Relaxed structures: La3Au on amorphous Al2O3

The learned potential PET-MAD made the oxide and the electrode by melting and quenching. DFT then relaxed the atoms toward forces of 0.1 eV/Å.

A periodic stack of oxide and electrode (Al58Au10La28O87), relaxed in r2SCAN:
183
Lattice="10.5 0 0 0 10.5 0 0 0 28.0289" pbc="T T T"
O 8.329 2.257 0.033
O 0.332 6.477 0.166
Al 1.09 2.764 0.297
O 8.569 5.63 0.333
O 8.318 8.185 0.312
O 5.885 6.609 0.378
Al 8.026 10.036 0.421
O 3.876 9.948 0.5
O 2.815 2.293 0.561
Al 4.14 1.12 0.686
O 10.132 3.707 1.019
Al 4.625 5.549 1.041
O 1.223 9.25 0.983
O 0.404 1.251 1.193
O 2.982 5.997 1.331
Al 6.961 7.647 1.292
Al 9.994 5.435 1.503
Al 8.874 2.288 1.744
O 6.617 9.312 1.666
O 8.621 0.463 1.856
O 5.116 1.18 2.162
O 7.377 3.191 2.421
O 5.355 4.821 2.447
Al 10.261 0.466 2.74
Al 1.353 9.024 2.739
O 0.699 5.876 2.786
Al 2.375 6.287 2.941
O 6.9 6.835 2.869
Al 5.906 10.268 2.897
Al 7.2 4.94 2.973
Al 5.97 2.373 3.145
O 8.925 5.284 3.058
O 10.078 9.1 3.195
O 9.8 2.083 3.4
O 2.49 7.927 3.355
O 1.47 0.142 3.523
O 6.681 0.972 4.029
O 2.993 4.996 3.988
O 4.684 2.98 4.229
Al 4.794 4.794 4.154
Al 10.164 5.708 4.21
O 5.341 9.151 4.176
Al 6.256 7.594 4.322
O 6.643 4.544 4.655
Al 9.322 8.696 4.752
O 4.982 6.489 4.895
Al 10.101 2.567 5.05
O 0.329 4.292 5.117
O 10.254 7.176 5.196
Al 1.806 0.258 5.253
O 7.666 8.087 5.265
O 9.046 10.318 5.425
Al 7.616 0.814 5.498
Al 2.072 4.663 5.481
O 3.617 0.649 5.589
Al 4.203 2.356 5.817
O 8.401 2.472 5.778
Al 4.828 9.818 5.795
O 0.759 1.544 5.878
Al 7.069 3.663 6.132
O 2.322 6.34 6.116
O 1.279 9.313 6.154
O 3.046 3.552 6.391
Al 4.05 6.843 6.369
O 6.443 10.278 6.508
O 5.785 2.51 6.622
Al 0.973 7.57 6.578
O 4.167 8.532 6.753
Al 7.599 8.798 7.054
O 7.482 4.703 7.447
O 4.744 5.792 7.602
La 10.285 0.125 7.819
O 6.94 7.484 8.008
Al 6.392 5.843 8.375
La 6.19 1.42 8.835
La 3.109 4.562 8.771
Au 0.716 6.723 8.931
La 9.29 4.183 8.962
La 3.042 8.84 9.121
La 8.532 7.952 9.913
Au 8.814 1.28 10.335
La 2.829 1.226 10.739
Au 7.259 5.385 10.805
La 5.161 7.532 11.618
La 1.595 6.233 11.789
La 5.14 3.576 11.873
La 6.346 0.114 12.067
La 0.16 10.057 12.33
La 9.099 3.558 12.712
Au 2.883 9.053 12.974
La 2.143 2.871 13.78
La 7.698 7.086 13.959
La 4.487 0.617 14.697
La 0.535 6.287 14.735
La 4.242 6.895 14.963
La 8.572 0.914 15.389
La 5.552 3.668 15.475
Au 8.824 4.231 15.689
Au 9.323 8.629 16.13
La 1.74 9.603 16.053
Au 6.214 1.024 17.332
La 0.698 2.886 17.254
La 5.714 8.633 17.516
Au 5.429 5.545 17.855
La 8.491 6.454 17.87
La 2.379 6.114 18.015
La 7.662 3.213 18.629
Au 1.5 0.429 18.836
La 3.953 2.178 18.917
La 9.086 9.967 19.165
Au 10.073 2.24 20.102
Al 6.026 5.554 20.303
O 1.734 6.196 20.256
O 9.329 7.619 20.447
O 5.523 1.864 20.712
O 4.553 4.619 21.059
O 6.348 7.233 21.077
O 7.068 4.275 21.214
Al 0.249 6.728 21.169
O 7.55 9.743 21.22
Al 3.033 5.542 21.338
Al 7.96 8.006 21.547
Al 6.339 0.5 21.6
Al 8.862 3.963 21.593
Al 5.641 3.267 21.942
O 10.058 5.262 21.94
O 3.6 7.052 22.145
Al 5.086 7.976 22.171
O 4.957 9.821 22.248
O 0.805 7.593 22.602
O 2.128 5.01 22.739
O 6.757 1.757 22.845
O 4.02 2.075 23.054
O 8.499 7.571 23.202
O 8.962 3.517 23.311
Al 4.016 0.277 23.436
Al 0.449 4.654 23.439
O 5.534 4.063 23.621
Al 2.247 6.748 23.55
O 5.886 7.354 23.604
O 2.325 0.545 24.021
Al 7.967 2.3 24.063
Al 2.555 2.37 24.136
Al 10.111 7.5 24.081
O 0.973 3.085 24.22
Al 5.33 5.726 24.194
O 0.683 6.099 24.515
O 2.638 8.37 24.465
Al 5.191 2.425 24.567
O 10.407 9.244 24.639
Al 7.402 7.55 24.699
O 5.033 0.529 24.843
O 3.712 6.125 24.756
O 9.206 1.272 24.867
Al 1.584 9.701 24.903
O 7.464 9.357 25.084
O 6.775 2.379 25.381
O 3.629 2.901 25.441
Al 10.336 2.557 25.521
O 6.522 6.079 25.503
Al 9.054 10.088 25.467
O 8.987 7.258 25.687
Al 3.721 7.625 25.672
Al 5.978 9.97 25.922
O 9.521 3.938 26.089
O 5.059 8.546 26.137
O 1.738 9.916 26.636
O 0.716 1.804 26.825
Al 6.115 5.448 27.046
O 2.75 7.4 27.148
Al 6.743 2.165 27.188
Al 3.557 3.301 27.201
O 9.438 10.138 27.201
O 6.806 0.266 27.288
O 6.916 4.002 27.355
O 1.917 4.233 27.445
Al 9.284 7.01 27.403
O 4.46 4.842 27.461
O 5.005 2.151 27.565
Al 8.678 3.966 27.57
Al 0.522 0.194 27.767
Al 1.974 5.942 27.817
Al 2.595 9.023 27.917

A periodic stack of oxide and electrode (Al58Au10La28O87), relaxed in r2SCAN:
183
Lattice="10.5 0 0 0 10.5 0 0 0 27.4025" pbc="T T T"
O 10.164 1.071 0.008
O 2.417 9.926 0.335
O 7.003 7.546 0.413
O 2.636 1.891 0.552
Al 8.522 1.188 0.697
Al 2.287 8.029 0.747
Al 0.563 10.127 0.741
O 4.179 7.971 0.978
O 0.333 3.283 1.269
O 5.435 3.615 1.255
Al 6.957 4.553 1.396
Al 1.476 4.79 1.372
O 0.64 8.51 1.524
O 2.099 6.578 1.796
Al 2.717 0.803 1.978
O 10.452 5.463 2.186
Al 7.357 7.492 2.216
O 1.009 0.549 2.339
O 8.737 0.829 2.339
O 2.883 4.448 2.428
O 7.995 3.807 2.549
Al 9.744 3.873 2.503
O 6.685 5.897 2.458
Al 0.216 7.17 2.626
Al 4.318 3.535 2.7
Al 4.494 8.402 2.672
O 6.248 8.689 2.977
O 3.705 9.96 2.977
O 3.712 1.918 3.093
O 8.92 7.566 3.086
Al 10.124 1.016 3.41
Al 2.681 5.955 3.477
O 4.115 7.033 3.761
O 10.127 2.808 3.875
O 5.274 4.18 4.083
Al 7.11 4.795 4.1
O 1.254 6.938 4.106
Al 4.209 0.675 4.231
O 5.986 0.697 4.506
O 8.939 5.307 4.641
Al 6.5 9.504 4.577
O 10.099 0.13 4.872
O 2.705 4.75 4.877
Al 8.561 7.105 4.88
O 6.821 6.464 4.954
O 7.598 3.28 5.223
Al 9.33 3.657 5.224
Al 5.151 6.962 5.259
O 7.882 8.875 5.395
O 5.189 8.752 5.581
Al 6.611 1.926 5.749
Al 4.259 4.197 5.719
O 3.497 0.569 5.823
Al 1.187 7.365 5.812
O 9.969 7.782 5.902
Al 9.449 9.552 6.002
Al 1.619 4.365 6.212
O 5.13 2.708 6.314
O 4.593 5.802 6.448
O 2.475 8.338 6.396
O 0.004 3.781 6.473
Al 3.729 9.497 6.774
O 7.371 0.879 6.886
O 1.364 5.974 6.918
O 2.885 3.421 6.995
Al 3.821 1.793 7.26
O 9.364 9.95 7.707
La 6.683 9.083 8.016
Al 8.482 0.98 8.309
La 9.82 5.482 8.283
La 3.272 6.682 8.411
La 1.9 3.03 9.529
La 6.456 4.101 9.568
Au 9.285 2.76 9.832
Au 7.762 6.97 9.977
La 10.021 9.138 9.981
La 3.818 0.041 10.139
La 7.298 0.5 11.351
La 2.302 6.969 11.52
La 0.677 1.321 11.991
La 9.502 5.166 11.978
La 5.946 6.568 12.315
La 3.698 3.592 12.451
Au 6.892 3.391 12.558
Au 4.74 9.228 12.767
La 8.759 8.533 13.929
La 1.915 9.384 14.113
La 5.691 1.13 14.52
La 9.383 2.252 14.686
La 1.162 5.658 15.204
Au 4.328 4.025 15.461
La 4.25 7.22 15.589
La 7.316 4.851 15.667
La 2.22 1.96 16.042
Au 6.878 8.921 16.276
Au 9.809 10.214 16.259
Au 4.316 10.211 16.762
La 7.321 1.398 17.83
La 9.159 7.586 17.895
La 1.729 9.315 17.884
Au 1.93 6.269 18.09
La 10.257 3.741 18.268
La 4.386 4.216 18.556
Au 7.415 5.161 18.766
La 5.677 8.107 19.022
Al 2.596 1.455 19.485
O 6.976 0.279 20.021
O 4.394 1.606 19.987
O 1.837 10.37 20.019
O 7.961 8.302 20.105
Al 8.9 2.38 20.689
Al 5.443 0.465 20.827
O 9.661 0.688 20.79
O 10.329 3.483 20.761
O 4.732 9.396 20.83
Al 8.339 9.915 20.766
O 4.681 4.039 21.031
La 0.981 6.551 20.955
Al 8.133 6.599 20.988
O 2.333 2.194 21.173
O 5.183 6.836 21.178
Al 0.643 10.338 21.268
Al 4.063 2.494 21.614
O 10.346 8.774 21.665
Al 1.175 3.309 21.813
Al 5.564 5.28 21.826
O 7.289 5.115 21.971
Al 4.349 8.143 21.952
O 2.099 4.797 22.067
O 2.618 7.977 22.219
O 5.303 1.335 22.39
O 8.309 2.498 22.533
O 8.129 10.054 22.546
O 7.99 7.436 22.695
O 1.239 0.043 23.001
Al 8.302 4.237 23.105
Al 9.249 8.623 23.143
O 3.756 2.924 23.39
Al 3.222 4.592 23.4
O 9.826 4.998 23.417
Al 1.681 8.831 23.435
Al 8.037 1.028 23.515
O 0.803 2.809 23.483
O 4.867 5.324 23.545
O 5.286 8.527 23.479
Al 6.912 7.918 24.017
O 0.217 8.08 24.105
Al 0.749 1.238 24.244
Al 5.016 1.882 24.165
Al 0.438 4.262 24.498
O 9.509 0.779 24.581
O 6.647 1.025 24.7
O 7.477 4.159 24.715
O 2.093 5.07 24.687
Al 4.29 9.325 24.717
O 2.688 8.856 24.814
O 8.226 8.882 24.81
O 4.107 0.57 25.021
Al 5.764 5.028 25.104
O 6.714 6.654 25.279
O 5.218 3.314 25.625
O 1.652 1.501 25.727
O 10.135 3.503 25.932
Al 0.354 7.695 25.858
Al 9.114 10.075 25.858
O 5.419 8.994 26.058
Al 6.236 0.087 26.241
Al 8.394 3.731 26.193
Al 2.732 5.637 26.255
O 4.516 6.003 26.322
O 9.62 6.581 26.272
Al 3.104 0.806 26.601
Al 7.969 6.649 26.58
O 1.881 7.154 26.625
O 10.473 9.262 26.562
O 7.809 10.417 27.022
O 1.978 4.363 27.148
Al 5.305 7.504 27.065
Al 0.963 2.573 27.156
Al 5.667 2.642 27.202
O 7.645 5.009 27.233
O 5.106 0.999 27.266
O 7.552 2.513 27.269

A periodic stack of oxide and electrode (Al58Au10La28O87), relaxed in r2SCAN:
183
Lattice="10.5 0 0 0 10.5 0 0 0 27.7866" pbc="T T T"
O 8.479 8.198 0.049
O 6.043 0.168 0.329
O 8.433 1.58 0.283
Al 6.71 8.925 0.305
O 0.449 10.264 0.401
O 5.79 7.353 0.451
Al 6.885 5.943 0.74
Al 9.691 7.143 0.801
Al 9.885 0.966 1.081
Al 4.023 6.409 1.089
Al 1.839 9.099 1.173
O 5.488 5.147 1.518
Al 2.364 1.602 1.553
Al 7.213 0.83 1.673
O 8.403 6.272 1.701
O 0.672 7.73 1.685
O 3.363 8.078 1.878
O 0.611 1.89 2.03
O 7.084 9.445 2.039
O 6.387 2.299 2.104
O 3.217 2.943 2.061
O 2.819 5.577 2.242
O 2.366 10.459 2.343
O 8.888 0.785 2.564
Al 5.973 3.854 2.699
Al 1.45 6.545 2.842
Al 3.075 4.08 3.283
O 10.499 5.698 3.404
Al 8.671 5.859 3.414
Al 10.059 1.608 3.574
O 7.432 4.513 3.572
Al 3.658 8.384 3.6
Al 7.069 8.818 3.657
O 4.732 4.137 3.972
Al 2.177 0.409 4.07
O 8.106 7.428 4.091
O 5.364 8.121 4.094
O 9.697 3.185 4.2
O 2.342 7.298 4.259
O 2.762 1.946 4.543
O 0.455 0.325 4.589
O 2.008 4.659 4.63
O 3.246 9.695 4.776
O 7.449 10.053 4.758
Al 0.188 4.48 4.906
Al 8.014 3.848 5.178
O 9.051 5.441 5.395
Al 2.576 6.078 5.559
O 5.553 1.603 5.697
Al 5.056 4.536 5.659
Al 7.065 0.772 5.848
O 4.35 6.175 5.822
Al 8.559 7.228 5.83
Al 5.403 7.595 5.803
Al 3.862 1.997 5.88
O 8.191 2.206 6.003
O 6.654 4.337 6.236
Al 0.133 9.928 6.182
O 9.8 8.376 6.293
O 0.262 3.617 6.539
O 6.975 7.647 6.537
Al 3.328 9.714 6.591
O 4.07 3.547 6.692
O 1.644 5.955 7.001
O 4.741 8.739 6.979
O 1.651 9.37 7.032
O 3.407 0.861 7.17
O 10.18 0.726 7.307
Al 9.552 2.443 7.287
O 6.986 0.122 7.531
Al 6.498 8.913 7.926
La 5.986 2.639 8.025
Al 1.111 4.426 7.951
La 0.505 7.549 8.434
La 1.738 0.848 8.934
La 8.64 0.417 9.442
Au 7.91 7.675 9.701
La 8.959 4.665 9.864
La 4.862 6.612 9.992
Au 6.034 3.803 10.886
La 1.379 3.697 11.147
Au 1.97 6.679 11.107
Au 0.917 0.873 12.087
La 10.198 8.627 12.098
La 6.753 9.316 12.121
La 4.188 1.637 12.219
La 3.446 9.006 12.375
La 7.323 6.005 12.634
La 8.181 2.058 12.705
Au 10.139 5.217 13.081
La 4.012 5.09 13.214
La 1.764 6.896 14.835
La 1.669 3.309 15.046
La 1.734 0.122 15.181
La 8.548 7.463 15.192
La 5.498 0.309 15.322
La 8.543 3.832 15.53
La 8.63 0.35 15.636
La 5.513 7.318 15.726
La 5.369 3.515 15.965
Au 0.168 5.524 17.03
Au 3.192 8.574 17.087
Au 3.082 2.288 17.842
Au 7.505 9.017 17.916
Au 7.442 2.05 18.042
La 0.298 8.619 18.004
La 3.071 5.503 18.384
La 7.88 6.038 18.561
La 0.042 2.188 18.683
La 4.839 10.446 18.822
O 10.076 0.077 19.998
Al 8.356 9.88 20.113
O 0.464 8.205 20.34
Al 3.075 2.171 20.395
O 2.709 9.615 20.436
Al 7.778 2.171 20.539
O 9.345 5.836 20.65
O 3.135 6.413 20.72
O 6.807 6.003 20.783
O 1.372 2.02 20.93
Al 0.983 9.858 20.877
Al 3.413 8.162 21.13
O 4.775 1.299 21.178
O 9.259 3.123 21.244
O 5.281 8.772 21.156
O 7.365 0.489 21.256
O 3.687 3.637 21.337
Al 9.775 7.409 21.3
O 6.793 3.425 21.404
Al 8.082 4.767 21.418
O 8.253 8.402 21.383
Al 6.644 7.573 21.506
Al 5.212 2.915 21.942
Al 5.761 10.445 21.862
Al 0.364 2.942 22.025
Al 2.855 5.105 21.975
O 1.067 4.607 22.339
O 0.819 9.867 22.618
O 0.124 7.24 22.92
O 3.065 8.038 22.877
O 8.513 5.308 23.1
O 6.153 7.182 23.249
O 2.918 1.258 23.347
Al 10.34 5.558 23.309
O 3.755 5.443 23.407
O 5.48 2.484 23.632
O 5.472 10.231 23.555
O 0.32 2.225 23.67
Al 4.33 7.02 23.716
Al 1.405 8.357 23.704
Al 1.391 0.637 23.773
Al 4.353 1.188 24.241
Al 7.233 6.033 24.159
O 1.786 9.714 24.838
O 6.215 4.935 24.953
O 0.022 4.987 24.956
Al 5.455 3.442 25.15
Al 5.508 9.38 25.118
O 1.765 7.059 25.183
O 4.429 7.956 25.246
Al 0.209 3.024 25.315
O 8.342 6.673 25.415
O 3.9 2.687 25.511
O 9.925 9.273 25.724
O 4.644 0.258 25.774
O 1.066 1.416 25.953
O 9.122 3.339 26.054
Al 8.54 8.366 26.063
O 6.894 9.029 26.103
Al 9.101 5.209 26.262
Al 1.385 5.657 26.305
Al 2.981 7.775 26.262
O 1.544 3.851 26.418
Al 0.884 10.003 26.383
Al 2.503 2.391 26.462
O 6.178 2.543 26.587
Al 5.013 1.233 27.189
Al 7.797 2.96 27.171
O 10.356 6.048 27.309
O 3.014 6.324 27.322
O 2.283 9.026 27.251
O 7.728 4.771 27.464
O 3.248 1.465 27.77

A periodic stack of oxide and electrode (Al58Au10La28O87), relaxed in r2SCAN:
183
Lattice="10.5 0 0 0 10.5 0 0 0 27.42" pbc="T T T"
O 7.908 2.687 0.024
O 5.162 2.624 0.097
O 8.877 5.349 0.232
O 7.984 10.385 0.197
Al 4.839 4.553 0.442
O 5.678 6.147 0.499
Al 7.446 6.546 0.493
O 3.617 7.952 0.831
O 4.401 0.084 0.893
O 3.098 4.465 0.885
O 0.664 5.745 1.035
Al 2 7.057 1.019
Al 2.781 9.609 1.029
Al 6.559 2.594 1.146
Al 0.506 1.453 1.232
O 6.979 8.023 1.474
O 1.993 0.588 1.715
Al 5.159 7.534 1.687
O 1.377 8.624 1.724
O 1.212 2.91 1.773
Al 8.074 0.17 1.915
O 5.976 4.026 1.94
O 6.618 1.169 2.183
Al 9.712 5.754 2.186
O 9.619 1.022 2.261
Al 1.81 4.546 2.281
O 7.888 5.958 2.417
Al 5.124 0.216 2.501
O 2.419 6.248 2.591
O 9.772 7.474 2.831
Al 2.429 1.924 2.934
O 5.082 8.995 2.921
Al 8.033 7.931 2.987
Al 6.383 5.241 3.147
O 4.99 6.38 3.133
O 0.18 4.829 3.343
O 8.048 9.672 3.286
Al 0.66 8.448 3.377
O 4.05 1.177 3.505
O 2.851 3.587 3.495
Al 10.023 0.81 3.977
Al 3.246 6.657 4.078
O 1.203 1.372 4.154
O 2.016 8.059 4.433
O 7.179 7.541 4.538
Al 5.691 8.537 4.556
O 10.357 9.627 4.554
O 7.024 4.777 4.723
O 8.879 1.597 5.121
Al 0.438 5.014 5.09
O 5.829 10.23 5.13
Al 3.137 3.914 5.198
O 2.248 5.486 5.216
Al 4.512 1.08 5.292
O 4.316 7.683 5.297
Al 7.271 0.756 5.583
O 9.613 6.112 5.611
Al 7.768 6.186 5.633
O 6.043 2.091 5.683
Al 1.868 1.15 5.786
Al 2.919 8.673 5.835
O 3.129 10.39 5.784
O 3.199 2.293 5.899
O 0.496 3.476 5.934
O 4.599 4.559 5.877
Al 6.231 3.894 6.147
Al 9.841 9.757 6.296
Al 9.892 2.303 6.586
O 0.391 0.725 6.675
O 8.16 10.181 6.662
O 2.686 8.072 7.419
O 10.015 8.413 7.39
Al 9.747 6.55 7.453
La 4.095 6.142 7.641
Au 7.189 5.861 7.991
O 9.448 2.668 8.217
La 7.684 8.803 8.655
La 1.28 8.45 9.137
La 7.377 2.897 9.185
La 0.206 4.419 9.48
Au 5.163 4.694 10.266
Au 2.608 6.043 10.398
La 3.78 1.901 10.47
Au 6.438 0.383 10.633
La 4.593 8.387 11.389
La 7.526 5.968 11.604
La 10.182 1.189 11.691
Au 2.198 10.084 11.752
La 0.44 7.608 12.356
La 7.85 9.502 12.822
La 6.913 2.635 12.942
La 3.69 4.879 12.907
Au 2.201 2.221 13.057
La 10.364 4.515 13.32
La 4.735 0.618 14.798
La 5.399 7.462 14.89
La 1.508 10.238 14.912
La 8.47 1.018 15.505
La 8.899 7.717 15.849
La 2.4 3.601 15.927
La 1.777 6.789 15.878
La 5.947 4.276 15.982
La 9.427 4.409 17.078
Au 6.542 9.576 17.058
Au 4.258 6.36 17.604
Au 0.455 8.838 17.807
Au 3.598 1.904 18.146
La 0.567 1.255 18.159
La 3.599 9.341 18.166
La 6.514 1.826 18.879
La 6.826 6.663 19.042
La 2.885 4.632 19.414
O 9.37 5.629 19.417
Al 9.804 7.433 19.614
O 10.478 0.485 20.368
Al 1.057 9.588 20.525
O 2.866 9.963 20.64
O 8.339 7.766 20.672
Al 3.683 1.158 20.761
Al 9.12 4.558 20.759
O 0.61 7.85 20.832
O 7.692 1.697 21.004
O 7.37 4.312 20.98
O 10.083 3.084 21.136
Al 9.374 1.432 21.261
O 5.07 2.496 21.293
O 1.29 5.264 21.274
O 2.494 2.649 21.612
O 6.103 6.789 21.628
O 3.894 5.064 21.831
Al 1.074 3.644 21.908
Al 1.556 6.88 21.926
Al 6.696 2.833 22.001
O 3.199 7.627 22.059
Al 7.393 8.027 22.12
Al 3.949 3.431 22.287
O 9.118 5.399 22.344
Al 7.287 5.497 22.461
Al 4.548 6.527 22.477
Al 3.022 9.423 22.497
O 1.261 9.766 22.461
O 3.998 0.417 22.644
O 6.998 9.53 22.734
O 9.364 0.731 22.925
O 6.403 4.192 23.232
O 6.57 1.643 23.449
Al 7.717 0.331 23.534
O 0.618 4.036 23.553
O 0.882 6.928 23.628
O 7.59 6.951 23.601
Al 0.339 0.093 23.651
Al 10.186 5.593 23.702
Al 4.883 1.337 23.862
O 4.27 3.02 23.963
O 5.052 6.257 24.183
O 3.048 8.752 24.331
O 1.027 1.49 24.545
Al 5.288 4.487 24.71
Al 0.302 3.063 24.97
Al 1.465 8.055 24.98
Al 6.582 6.888 25.101
O 0.541 9.585 25.094
O 8.027 0.053 25.26
O 9.568 5.374 25.304
O 4.693 0.541 25.44
O 9.119 2.756 25.384
Al 4.125 9.327 25.59
O 6.795 5.007 25.702
O 5.738 8.598 25.704
Al 1.408 0.529 26.044
O 4.157 4.473 26.109
O 1.042 4.088 26.249
Al 8.316 4.204 26.231
O 7.787 7.519 26.396
Al 7.352 9.253 26.359
Al 8.692 1.289 26.494
O 1.326 7.057 26.47
O 2.609 1.936 26.643
O 2.651 9.837 26.642
Al 0.151 5.65 26.73
Al 2.674 3.72 26.752
O 10.471 1.048 27.032
Al 4.2 1.272 27.005

A periodic stack of oxide and electrode (Al58Au10La28O87), relaxed in r2SCAN:
183
Lattice="10.5 0 0 0 10.5 0 0 0 26.8616" pbc="T T T"
O 10.156 9.952 0.045
O 7.668 8.413 0.142
Al 10.18 3.413 0.371
O 2.054 5.951 0.599
O 7.212 5.67 0.658
Al 0.408 6.383 0.685
O 9.346 1.923 1.147
O 4.569 1.773 1.214
O 1.476 3.151 1.162
O 4.343 4.614 1.192
O 6.805 3.251 1.376
O 10.046 4.944 1.369
O 2.653 9.531 1.413
O 6.884 0.277 1.513
Al 5.071 10.492 1.517
Al 10.163 0.359 1.566
Al 7.691 1.815 1.801
Al 7.404 9.036 1.82
O 0.38 7.71 1.949
Al 5.137 3.227 2.014
Al 2.963 5.427 1.974
O 5.639 8.69 1.968
O 1.089 0.948 2.328
Al 7.282 5.883 2.419
Al 2.001 8.259 2.426
O 3.259 7.064 2.705
O 8.036 7.491 2.651
O 9.021 9.815 2.678
Al 1.604 2.748 2.887
Al 2.554 0.256 3.07
Al 9.807 4.638 3.115
O 4.332 0.089 3.176
Al 4.876 7.65 3.155
O 8.075 4.569 3.311
O 5.775 6.127 3.325
Al 9.652 7.811 3.292
O 2.453 4.444 3.403
O 7.911 1.865 3.561
O 0.086 3.184 3.705
O 5.508 3.434 3.729
O 10.078 6.142 3.889
O 1.781 9.326 3.868
O 2.482 1.762 4.108
Al 8.312 0.242 4.206
Al 7.498 3.368 4.568
Al 5.322 4.943 4.633
O 4.753 8.438 4.727
Al 5.083 10.208 4.751
O 6.807 10.23 4.788
O 9.936 0.446 4.942
O 10.104 8.245 5.023
Al 10.235 2.185 5.177
Al 2.545 4.865 5.229
O 3.997 5.924 5.338
Al 0.666 9.635 5.269
Al 10.234 6.525 5.621
O 8.823 3.022 5.747
O 6.661 4.547 5.68
Al 2.768 1.923 5.892
O 3.984 0.482 5.95
O 1.118 5.51 5.984
O 3.327 3.571 6.156
Al 4.622 7.417 6.165
O 1.004 2.241 6.383
O 8.989 6.001 6.721
O 1.572 9.915 6.709
O 6.12 6.917 6.86
Al 7.252 5.571 7.072
O 3.896 8.365 7.427
Al 3.282 10.04 7.4
La 10.218 4.06 7.709
La 0.549 0.504 8.728
La 6.604 1.664 8.738
La 3.817 4.079 8.713
Au 8.289 9.819 9.13
La 5.843 7.719 9.199
Au 7.124 4.562 9.379
Au 3.545 0.983 9.473
La 9.113 6.947 9.71
La 2.356 7.794 9.945
Au 1.108 5.042 10.249
La 9.12 2.986 11.464
La 2.182 2.685 11.832
La 4.283 6.281 11.998
La 7.715 9.921 11.995
La 5.693 3.275 12.078
Au 7.498 5.961 12.173
La 0.466 10.085 12.44
La 4.318 10.254 12.355
La 10.43 6.086 13.348
La 6.799 8.072 14.439
La 7.914 1.307 14.544
Au 0.078 3.224 14.626
La 2.981 4.335 15.039
La 2.739 7.808 15.038
La 7.516 4.55 15.183
La 2.244 0.859 15.616
Au 5.164 2.244 15.663
La 9.535 8.979 15.865
Au 4.882 9.888 15.986
La 10.399 6.276 17.427
Au 2.921 5.911 17.637
La 10.481 2.873 17.732
La 7.019 0.509 17.814
La 5.205 7.783 18.235
La 4.928 3.676 18.506
Au 3.681 0.956 18.571
La 1.47 9.295 19.442
Al 8.413 4.434 19.889
O 3.955 8.763 19.986
O 6.784 9.881 19.984
O 3.342 3.873 20.223
Al 2.65 5.583 20.213
Al 2.355 2.4 20.255
O 6.6 4.478 20.325
O 6.599 7.228 20.27
O 0.651 3.061 20.49
O 1.471 7.02 20.468
O 9.468 8.213 20.486
Al 5.082 10.396 20.478
Al 7.741 8.51 20.616
O 8.498 2.747 20.681
O 0.524 0.484 20.992
Al 5.896 5.872 21.066
O 9.631 5.371 21.173
Al 9.953 1.838 21.317
Al 10.413 7 21.323
O 4.14 6.255 21.371
O 5.637 1.523 21.619
Al 3.687 8.202 21.658
Al 7.317 2.015 21.782
O 2.756 1.723 22.014
Al 0.302 4.269 22.034
O 2.2 9.221 21.968
O 8.58 0.755 22.125
O 1.891 5.009 22.104
O 4.859 9.551 22.151
Al 1.664 0.37 22.301
O 7.675 8.507 22.475
Al 4.323 2.129 22.705
O 6.385 5.855 22.831
O 10.399 2.716 22.851
O 4.531 3.882 23.013
Al 3.335 5.439 22.98
O 0.188 7.449 23.171
O 3.13 7.397 23.244
Al 8.405 9.921 23.246
O 7.235 2.916 23.407
Al 6.809 7.415 23.54
Al 1.663 8.51 23.599
Al 6.115 4.301 23.693
O 9.974 4.926 23.815
Al 5.35 10.041 23.773
O 1.073 10.289 23.853
O 6.998 0.098 24.112
O 4.546 1.106 24.206
O 5.463 8.295 24.334
Al 9.714 6.514 24.409
Al 9.886 3.288 24.512
O 9.353 9.407 24.634
Al 7.553 1.66 24.724
O 3.501 5.611 24.766
O 9.313 1.525 24.901
O 7.892 6.918 24.853
Al 3.933 7.393 24.978
Al 0.085 0.279 25.264
O 2.594 8.602 25.335
O 6.002 4.607 25.431
O 0.688 3.269 25.714
O 6.516 2.152 26.002
O 3.69 3.095 25.952
O 8.793 3.792 26.041
Al 4.799 1.647 26.081
O 10.171 7.092 26.083
O 1.761 0.826 26.151
Al 4.32 4.92 26.192
Al 9.202 8.623 26.185
O 4.965 6.794 26.365
Al 6.742 6.962 26.403
Al 2.094 2.568 26.463
Al 2.796 9.904 26.542
Al 7.161 3.97 26.647
O 4.517 10.386 26.57
